Relaxed structures: P4/mbm V3B2(110) on Pm-3m YAg(110)

3 cells of V3B2(110) on 4 of YAg(110), with [001] along [1-12]; the film is strained by +3.5% and −1.8% in the plane and −0.4% along its normal. The learned potential PET-MAD placed the film on the substrate, for up to three pairs of terminations. DFT then relaxed up to 6 Å on each side of the interface, with the rest of the substrate held and the rest of the film rigid, and the same atoms of each slab alone.

The interface (20 Ag, 36 B, 54 V and 20 Y atoms), relaxed in r2SCAN+rVV10:
130
Lattice="7.22 5.1053 0 -7.22 5.1053 0 0 0 38.4" pbc="T T F"
Y -3.609 5.102 7.652
Y 0.001 5.102 7.652
Y 3.611 5.102 7.652
Y 0.001 10.208 7.652
Ag -1.806 2.549 7.868
Ag 1.804 2.549 7.868
Ag -1.806 7.654 7.868
Ag 1.804 7.654 7.868
Ag -5.414 5.102 10.125
Ag -1.804 5.102 10.125
Ag 1.806 5.102 10.125
Ag 5.416 5.102 10.125
Y -0.001 2.548 10.232
Y -3.611 7.653 10.232
Y -0.001 7.653 10.232
Y 3.609 7.653 10.232
Y 0 0 12.765
Ag -1.805 2.553 12.765
Ag 1.805 2.553 12.765
Y -3.61 5.105 12.765
Y 0 5.105 12.765
Y 3.61 5.105 12.765
Ag -1.805 7.658 12.765
Ag 1.805 7.658 12.765
Ag -1.802 5.121 15.218
Y 3.581 7.649 15.222
Y 0.028 7.682 15.196
Y 3.599 2.63 15.342
Ag -5.48 5.069 15.322
Ag 1.834 5.152 15.294
Y -0.005 2.517 15.369
Ag 5.42 5.117 15.516
Ag -1.359 7.827 17.639
Ag -2.306 2.439 17.712
Y -3.626 5.366 17.747
Y -0.008 4.961 17.776
Ag 1.775 7.754 17.776
Y -0.194 0.477 18.295
Y 3.782 4.719 18.303
Ag 1.785 2.612 18.691
B -4.255 3.544 19.537
B 0.575 6.872 19.53
B -1.834 5.211 19.58
B 0.031 2.508 20.337
B 3.51 2.801 20.348
V -2.176 3.192 20.325
B 5.845 4.458 20.298
B 4.927 5.957 20.282
V -1.498 7.237 20.325
B 1.109 1.057 20.413
B 2.43 4.249 20.406
V 2.617 6.567 20.38
V 0.933 8.951 20.397
V 0.23 4.848 20.465
V -3.905 5.566 20.458
B -4.225 3.493 21.248
B 0.554 6.921 21.246
B -1.838 5.212 21.277
V -0.627 0.94 21.732
V 4.171 4.373 21.731
V 1.772 2.654 21.768
V -0.639 3.508 22.335
V -5.441 5.185 22.349
V 1.767 5.232 22.347
V -3.037 6.912 22.336
V 4.189 6.915 22.311
V -0.644 8.606 22.316
V -3.038 4.351 22.917
V -0.637 6.068 22.918
V 1.773 7.76 22.907
B 0.566 1.8 23.447
B 2.978 3.513 23.446
B 5.382 5.21 23.441
V -1.492 2.164 24.335
B -3.708 2.746 24.339
V 0.914 3.868 24.344
B -4.778 4.256 24.345
B -1.303 4.455 24.344
V 3.324 5.571 24.339
B -2.373 5.964 24.343
B 1.102 6.162 24.346
V -4.59 6.55 24.344
B 0.033 7.672 24.339
V -2.184 8.256 24.336
V 0.221 9.953 24.34
B 0.569 1.806 25.238
B 2.976 3.508 25.238
B 5.383 5.21 25.238
V -3.042 4.359 25.759
V -0.636 6.061 25.759
V 1.771 7.762 25.759
V -0.632 3.504 26.341
V -5.45 5.214 26.34
V 1.775 5.206 26.341
V -3.044 6.915 26.34
V 4.181 6.908 26.341
V -0.637 8.617 26.34
V -0.635 0.955 26.923
V 1.772 2.657 26.923
V 4.179 4.359 26.923
B -4.245 3.508 27.435
B -1.838 5.21 27.435
B 0.569 6.911 27.435
V -2.173 3.13 28.337
V 0.234 4.832 28.337
V -3.909 5.587 28.335
V 2.64 6.534 28.337
V -1.503 7.288 28.335
V 0.904 8.99 28.335
B 1.103 1.051 28.373
B 0.034 2.56 28.373
B 3.509 2.753 28.373
B 2.441 4.262 28.373
B 5.916 4.455 28.373
B 4.848 5.963 28.373
B -4.245 3.509 29.201
B -1.838 5.21 29.201
B 0.568 6.912 29.201
V -0.635 0.955 29.725
V 1.771 2.657 29.725
V 4.178 4.358 29.725
V -0.655 3.535 30.395
V -5.432 5.181 30.398
V 1.752 5.237 30.395
V -3.025 6.883 30.398
V 4.158 6.939 30.395
V -0.619 8.585 30.398
V -3.047 4.365 30.772
V -0.64 6.067 30.772
V 1.767 7.769 30.772

The strained slab of P4/mbm V3B2(110) alone (36 B and 54 V atoms), relaxed in r2SCAN+rVV10:
90
Lattice="7.22 5.1053 0 -7.22 5.1053 0 0 0 25.6" pbc="T T F"
B -4.259 3.543 7.206
B -1.852 5.245 7.206
B 0.555 6.947 7.206
V -2.215 3.208 7.914
V 0.191 4.91 7.914
V -3.896 5.58 7.913
V 2.598 6.612 7.914
V -1.489 7.282 7.913
V 0.918 8.984 7.913
B 1.09 1.086 8.023
B 0.02 2.597 8.023
B 3.497 2.788 8.022
B 2.426 4.299 8.023
B 5.904 4.489 8.023
B 4.833 6.001 8.023
B -4.259 3.543 8.903
B -1.852 5.245 8.903
B 0.554 6.947 8.903
V -0.648 0.991 9.295
V 1.758 2.692 9.295
V 4.165 4.394 9.295
V -0.656 3.555 9.938
V -5.454 5.233 9.938
V 1.75 5.257 9.938
V -3.048 6.935 9.938
V 4.157 6.959 9.938
V -0.641 8.637 9.938
V -3.056 4.394 10.52
V -0.649 6.096 10.52
V 1.758 7.798 10.52
B 0.555 1.842 11.041
B 2.961 3.543 11.041
B 5.368 5.245 11.041
V -1.504 2.2 11.933
B -3.723 2.786 11.945
V 0.902 3.901 11.933
B -4.795 4.3 11.945
B -1.316 4.488 11.945
V 3.309 5.603 11.933
B -2.388 6.002 11.945
B 1.091 6.19 11.945
V -4.606 6.589 11.932
B 0.018 7.704 11.945
V -2.199 8.291 11.932
V 0.207 9.993 11.932
B 0.555 1.842 12.838
B 2.962 3.543 12.838
B 5.369 5.245 12.838
V -3.056 4.394 13.359
V -0.65 6.096 13.359
V 1.757 7.798 13.359
V -0.646 3.54 13.942
V -5.464 5.249 13.941
V 1.761 5.242 13.942
V 4.167 6.943 13.942
V -3.058 6.951 13.941
V -0.651 8.653 13.941
V -0.649 0.991 14.524
V 1.758 2.693 14.524
V 4.165 4.394 14.524
B -4.259 3.543 15.035
B -1.852 5.245 15.035
B 0.555 6.947 15.035
V -2.187 3.166 15.937
V 0.22 4.868 15.937
V -3.923 5.622 15.935
V 2.626 6.569 15.937
V -1.517 7.324 15.935
V 0.89 9.025 15.935
B 1.089 1.087 15.973
B 0.021 2.595 15.973
B 3.495 2.788 15.973
B 2.427 4.297 15.973
B 5.902 4.49 15.973
B 4.834 5.999 15.973
B -4.259 3.544 16.802
B -1.852 5.246 16.802
B 0.554 6.947 16.802
V -0.649 0.99 17.325
V 1.757 2.692 17.325
V 4.164 4.394 17.325
V -0.669 3.571 17.995
V -5.446 5.216 17.999
V 1.738 5.273 17.995
V -3.039 6.918 17.999
V 4.144 6.974 17.995
V -0.633 8.62 17.999
V -3.061 4.401 18.372
V -0.654 6.102 18.372
V 1.753 7.804 18.372

The interface (20 Ag, 36 B, 54 V and 20 Y atoms), relaxed in r2SCAN+rVV10:
130
Lattice="7.22 5.1053 0 -7.22 5.1053 0 0 0 38.4" pbc="T T F"
Y -3.609 5.102 7.436
Y 0.001 5.102 7.436
Y 3.611 5.102 7.436
Y 0.001 10.208 7.436
Ag -1.806 2.549 7.652
Ag 1.804 2.549 7.652
Ag -1.806 7.654 7.652
Ag 1.804 7.654 7.652
Ag -5.414 5.102 9.909
Ag -1.804 5.102 9.909
Ag 1.806 5.102 9.909
Ag 5.416 5.102 9.909
Y -0.001 2.548 10.017
Y -3.611 7.653 10.017
Y -0.001 7.653 10.017
Y 3.609 7.653 10.017
Y 0 0 12.549
Ag -1.805 2.553 12.549
Ag 1.805 2.553 12.549
Y -3.61 5.105 12.549
Y 0 5.105 12.549
Y 3.61 5.105 12.549
Ag -1.805 7.658 12.549
Ag 1.805 7.658 12.549
Ag -5.414 5.069 14.974
Ag -1.846 5.161 14.972
Y -3.532 2.532 15.143
Y 0.009 2.51 15.089
Y 3.56 2.604 15.131
Ag 1.886 5.197 15.103
Y -0.002 7.709 15.074
Ag 5.358 5.055 15.217
Y -0.064 4.933 17.445
Y -3.731 5.256 17.448
Ag 1.83 7.242 17.437
Ag -1.586 7.762 17.599
Y -0.016 0.204 17.73
Ag -2.016 2.629 17.864
Y 3.636 4.876 17.937
Ag 1.632 2.603 18.24
V -0.919 6.427 19.823
V 1.5 8.174 19.8
V -3.201 4.592 19.91
V -3.289 7.231 20.146
V -0.866 3.853 20.202
V -5.615 5.52 20.23
V 1.53 5.555 20.198
V 3.886 7.176 20.189
V -0.911 8.956 20.235
V -0.875 1.253 20.854
V 1.53 3.003 20.89
V 3.937 4.698 20.943
B -4.498 3.82 21.42
B -2.071 5.557 21.421
B 0.336 7.252 21.393
B 0.854 1.386 22.238
B -0.208 2.881 22.23
B 3.265 3.072 22.239
B 4.616 6.308 22.245
V -2.416 3.471 22.268
B 2.193 4.59 22.252
B 5.686 4.792 22.26
V -0.005 5.172 22.272
V -4.15 5.91 22.278
V 2.393 6.864 22.275
V -1.736 7.617 22.269
V 0.666 9.317 22.288
B -4.484 3.834 23.176
B -2.075 5.538 23.174
B 0.326 7.245 23.167
V -0.873 1.288 23.693
V 1.528 2.986 23.694
V 3.938 4.69 23.697
V -0.87 3.836 24.268
V -5.693 5.541 24.269
V 1.533 5.538 24.269
V -3.287 7.245 24.268
V 3.942 7.239 24.269
V -0.878 8.945 24.272
V -3.281 4.688 24.853
V -0.876 6.391 24.851
V 1.533 8.091 24.853
B 0.329 2.136 25.399
B 2.736 3.838 25.399
B 5.142 5.539 25.399
V -0.013 0.065 26.279
V 2.394 1.767 26.279
V -1.739 2.506 26.278
B -3.951 3.083 26.271
V 4.8 3.469 26.279
V 0.668 4.207 26.278
B -5.019 4.593 26.271
B -1.544 4.785 26.271
V 3.075 5.909 26.278
B -2.612 6.294 26.271
B 0.862 6.487 26.271
B -0.206 7.996 26.271
B 0.329 2.137 27.181
B 2.736 3.838 27.181
B 5.142 5.54 27.181
V -3.282 4.688 27.684
V -0.876 6.39 27.684
V 1.531 8.092 27.684
V -0.884 3.849 28.281
V -5.68 5.527 28.281
V 1.523 5.551 28.281
V -3.273 7.229 28.281
V 3.929 7.253 28.281
V -0.867 8.931 28.281
V -0.875 1.286 28.925
V 1.532 2.988 28.925
V 3.938 4.689 28.925
B -4.485 3.838 29.314
B -2.079 5.539 29.314
B 0.328 7.241 29.314
B 0.864 1.384 30.184
B -0.206 2.891 30.181
B 3.271 3.086 30.184
B 2.201 4.593 30.181
B 5.677 4.787 30.184
B 4.607 6.295 30.181
V -2.448 3.509 30.312
V -0.041 5.21 30.312
V -4.119 5.872 30.315
V 2.366 6.912 30.312
V -1.712 7.574 30.315
V 0.694 9.275 30.315
B -4.484 3.838 30.995
B -2.077 5.54 30.995
B 0.33 7.242 30.995

The strained slab of P4/mbm V3B2(110) alone (36 B and 54 V atoms), relaxed in r2SCAN+rVV10:
90
Lattice="7.22 5.1053 0 -7.22 5.1053 0 0 0 25.6" pbc="T T F"
V -3.284 4.695 7.212
V -0.878 6.397 7.212
V 1.529 8.098 7.212
V -0.923 3.911 7.6
V -5.643 5.476 7.6
V 1.484 5.612 7.6
V -3.236 7.178 7.6
V 3.89 7.314 7.6
V -0.829 8.88 7.6
V -0.877 1.291 8.263
V 1.53 2.993 8.263
V 3.937 4.694 8.263
B -4.487 3.843 8.791
B -2.08 5.545 8.791
B 0.327 7.247 8.791
B 0.864 1.383 9.608
B -0.21 2.9 9.608
B 3.27 3.085 9.608
B 2.196 4.601 9.608
B 5.677 4.787 9.608
B 4.603 6.303 9.608
V -2.418 3.474 9.656
V -0.012 5.176 9.656
V -4.149 5.914 9.656
V 2.395 6.878 9.656
V -1.742 7.616 9.656
V 0.665 9.318 9.656
B -4.487 3.843 10.562
B -2.08 5.545 10.562
B 0.327 7.247 10.562
V -0.877 1.29 11.066
V 1.53 2.992 11.066
V 3.937 4.694 11.066
V -0.873 3.839 11.645
V -5.694 5.549 11.645
V 1.534 5.54 11.645
V 3.941 7.242 11.645
V -3.287 7.251 11.645
V -0.881 8.953 11.645
V -3.284 4.694 12.234
V -0.877 6.396 12.234
V 1.53 8.098 12.234
B 0.327 2.141 12.776
B 2.734 3.843 12.776
B 5.141 5.545 12.776
B -3.953 3.088 13.648
B -5.02 4.598 13.648
B -1.546 4.79 13.648
B -2.614 6.3 13.648
B 0.861 6.492 13.648
B -0.207 8.002 13.648
V -0.015 0.071 13.655
V 2.392 1.772 13.655
V -1.74 2.511 13.655
V 4.799 3.474 13.655
V 0.666 4.213 13.655
V 3.073 5.915 13.655
B 0.328 2.142 14.558
B 2.734 3.844 14.558
B 5.141 5.546 14.558
V -3.284 4.694 15.06
V -0.877 6.396 15.06
V 1.529 8.097 15.06
V -0.885 3.854 15.658
V -5.682 5.533 15.658
V 1.521 5.556 15.658
V -3.275 7.234 15.658
V 3.928 7.258 15.658
V -0.868 8.936 15.658
V -0.876 1.291 16.302
V 1.53 2.993 16.302
V 3.937 4.695 16.302
B -4.487 3.843 16.691
B -2.08 5.545 16.691
B 0.326 7.246 16.691
B 0.862 1.389 17.561
B -0.207 2.896 17.558
B 3.269 3.091 17.561
B 2.199 4.598 17.558
B 5.676 4.793 17.561
B 4.606 6.3 17.558
V -2.449 3.514 17.689
V -0.043 5.216 17.689
V -4.12 5.877 17.692
V 2.364 6.917 17.689
V -1.714 7.579 17.692
V 0.693 9.281 17.692
B -4.485 3.844 18.371
B -2.078 5.545 18.371
B 0.328 7.247 18.371

The interface (20 Ag, 36 B, 54 V and 20 Y atoms), relaxed in r2SCAN+rVV10:
130
Lattice="7.22 5.1053 0 -7.22 5.1053 0 0 0 38.4" pbc="T T F"
Y -3.609 5.102 7.382
Y 0.001 5.102 7.382
Y 3.611 5.102 7.382
Y 0.001 10.208 7.382
Ag -1.806 2.549 7.598
Ag 1.804 2.549 7.598
Ag -1.806 7.654 7.598
Ag 1.804 7.654 7.598
Ag -5.414 5.102 9.854
Ag -1.804 5.102 9.854
Ag 1.806 5.102 9.854
Ag 5.416 5.102 9.854
Y -0.001 2.548 9.962
Y -3.611 7.653 9.962
Y -0.001 7.653 9.962
Y 3.609 7.653 9.962
Y 0 0 12.495
Ag -1.805 2.553 12.495
Ag 1.805 2.553 12.495
Y -3.61 5.105 12.495
Y 0 5.105 12.495
Y 3.61 5.105 12.495
Ag -1.805 7.658 12.495
Ag 1.805 7.658 12.495
Ag 5.289 5.325 14.846
Y -3.639 2.656 14.943
Ag -5.356 5.112 14.929
Y 0.134 2.651 15.011
Ag 1.976 5.083 15.039
Y 3.768 2.674 15.129
Y 0.067 7.325 15.133
Ag -1.91 5.017 15.4
Y -0.247 9.789 17.113
Ag 2.131 1.595 17.22
Ag -1.673 2.42 17.19
Ag -2.185 6.912 17.641
Y 3.023 6.061 17.888
Y -0.027 4.773 18.063
Y -3.835 4.173 18.33
Ag 0.568 7.518 18.794
V 2.946 3.682 19.109
V 0.492 2.105 19.167
V 5.488 5.834 19.272
V -4.259 6.657 19.846
V -1.923 8.387 19.8
V -6.711 4.946 19.875
B -3.101 2.282 20.242
B 1.719 5.61 20.176
B -0.668 3.936 20.353
V 1.38 3.62 21.128
B -4.923 4.978 21.141
V 3.781 5.342 21.119
V -0.359 6.042 21.115
V 2.091 7.776 21.084
B 1.222 1.371 21.196
V -1.024 1.931 21.206
B 3.611 3.098 21.2
V -2.7 4.382 21.17
B 5.998 4.779 21.203
B -2.547 6.727 21.187
B -0.173 8.394 21.169
B -3.106 2.322 22.018
B 1.706 5.725 21.966
B -0.671 4.016 22.069
V -6.686 4.875 22.597
V -4.286 6.586 22.605
V -1.885 8.292 22.605
V -4.289 4.018 23.127
V -1.88 5.725 23.133
V 0.523 7.418 23.114
V 0.529 2.323 23.174
V 2.921 4.043 23.151
V 5.323 5.731 23.168
V -1.899 3.182 23.735
V 0.52 4.884 23.721
V 2.912 6.584 23.709
B -5.49 5.721 24.278
B -3.087 7.432 24.28
B -0.676 9.127 24.279
V -0.351 1.002 25.16
V 2.056 2.703 25.16
B -3.624 3.083 25.159
B -0.158 3.285 25.159
V 4.462 4.405 25.16
B -1.217 4.784 25.159
B 2.248 4.987 25.159
V -3.435 5.364 25.16
B 1.19 6.486 25.159
B 4.655 6.688 25.159
V -1.028 7.066 25.16
V 1.379 8.768 25.16
B -5.493 5.724 26.048
B -3.086 7.426 26.048
B -0.68 9.127 26.048
V -1.896 3.189 26.564
V 0.51 4.891 26.564
V 2.917 6.593 26.564
V 0.522 2.322 27.12
V 2.929 4.023 27.12
V 5.335 5.725 27.12
V -4.293 4.026 27.212
V -1.886 5.728 27.212
V 0.521 7.429 27.212
V -6.699 4.875 27.734
V -4.292 6.576 27.734
V -1.885 8.278 27.734
B -3.098 2.339 28.226
B -0.692 4.04 28.226
B 1.715 5.742 28.226
B 1.18 1.392 29.128
V -1.019 1.949 29.11
B 3.587 3.094 29.128
V 1.388 3.651 29.11
B 5.993 4.795 29.128
V 3.795 5.353 29.11
V -2.698 4.323 29.224
B -4.975 4.992 29.213
V -0.291 6.024 29.224
B -2.568 6.693 29.213
V 2.115 7.726 29.224
B -0.162 8.395 29.213
B -3.048 2.267 29.939
B -0.641 3.969 29.939
B 1.766 5.67 29.939
V -6.806 5.023 30.476
V -4.399 6.725 30.476
V -1.992 8.427 30.476
V 0.478 2.38 31.047
V 2.884 4.082 31.047
V 5.291 5.783 31.047

The strained slab of P4/mbm V3B2(110) alone (36 B and 54 V atoms), relaxed in r2SCAN+rVV10:
90
Lattice="7.22 5.1053 0 -7.22 5.1053 0 0 0 25.6" pbc="T T F"
V 0.609 2.215 6.853
V 3.012 3.915 6.853
V 5.421 5.615 6.853
V -6.779 5.003 7.423
V -4.372 6.705 7.423
V -1.965 8.408 7.423
B -3.024 2.245 8.036
B -0.618 3.946 8.036
B 1.789 5.648 8.036
B -4.947 4.969 8.742
B -2.541 6.671 8.742
B -0.134 8.373 8.742
B 1.208 1.365 8.814
V -1.003 1.94 8.816
B 3.615 3.067 8.813
V 1.403 3.642 8.816
V -2.678 4.309 8.752
B 6.022 4.768 8.814
V 3.81 5.344 8.816
V -0.271 6.011 8.752
V 2.135 7.713 8.752
B -3.064 2.304 9.745
B -0.658 4.006 9.745
B 1.749 5.708 9.745
V -6.679 4.863 10.215
V -4.272 6.565 10.215
V -1.866 8.267 10.215
V 0.543 2.309 10.815
V -4.272 4.01 10.755
V 2.95 4.011 10.815
V -1.865 5.712 10.755
V 5.356 5.713 10.815
V 0.541 7.413 10.755
V -1.874 3.172 11.385
V 0.533 4.873 11.385
V 2.94 6.575 11.385
B -5.47 5.705 11.911
B -3.064 7.407 11.911
B -0.657 9.109 11.911
V -0.331 0.989 12.802
V 2.076 2.691 12.802
B -3.604 3.07 12.802
B -0.139 3.273 12.802
V 4.482 4.393 12.802
B -1.197 4.772 12.802
B 2.268 4.974 12.802
V -3.415 5.352 12.802
B 1.209 6.474 12.802
B 4.675 6.676 12.802
V -1.008 7.053 12.802
V 1.399 8.755 12.802
B -5.473 5.712 13.691
B -3.067 7.413 13.691
B -0.66 9.115 13.691
V -1.877 3.177 14.207
V 0.53 4.879 14.207
V 2.937 6.58 14.207
V 0.542 2.309 14.763
V 2.949 4.011 14.763
V 5.355 5.713 14.763
V -4.273 4.014 14.855
V -1.866 5.715 14.855
V 0.541 7.417 14.855
V -6.679 4.862 15.377
V -4.272 6.564 15.377
V -1.865 8.266 15.377
B -3.079 2.326 15.869
B -0.672 4.028 15.869
B 1.735 5.73 15.869
B 1.2 1.379 16.771
V -0.999 1.937 16.753
B 3.606 3.081 16.771
V 1.408 3.638 16.753
B 6.013 4.783 16.771
V 3.814 5.34 16.753
V -2.678 4.31 16.866
B -4.955 4.979 16.856
V -0.271 6.012 16.866
B -2.549 6.681 16.856
V 2.135 7.714 16.866
B -0.142 8.383 16.856
B -3.028 2.255 17.582
B -0.621 3.956 17.582
B 1.786 5.658 17.582
V -6.786 5.011 18.119
V -4.379 6.713 18.119
V -1.973 8.415 18.119
V 0.497 2.368 18.69
V 2.904 4.069 18.69
V 5.311 5.771 18.69
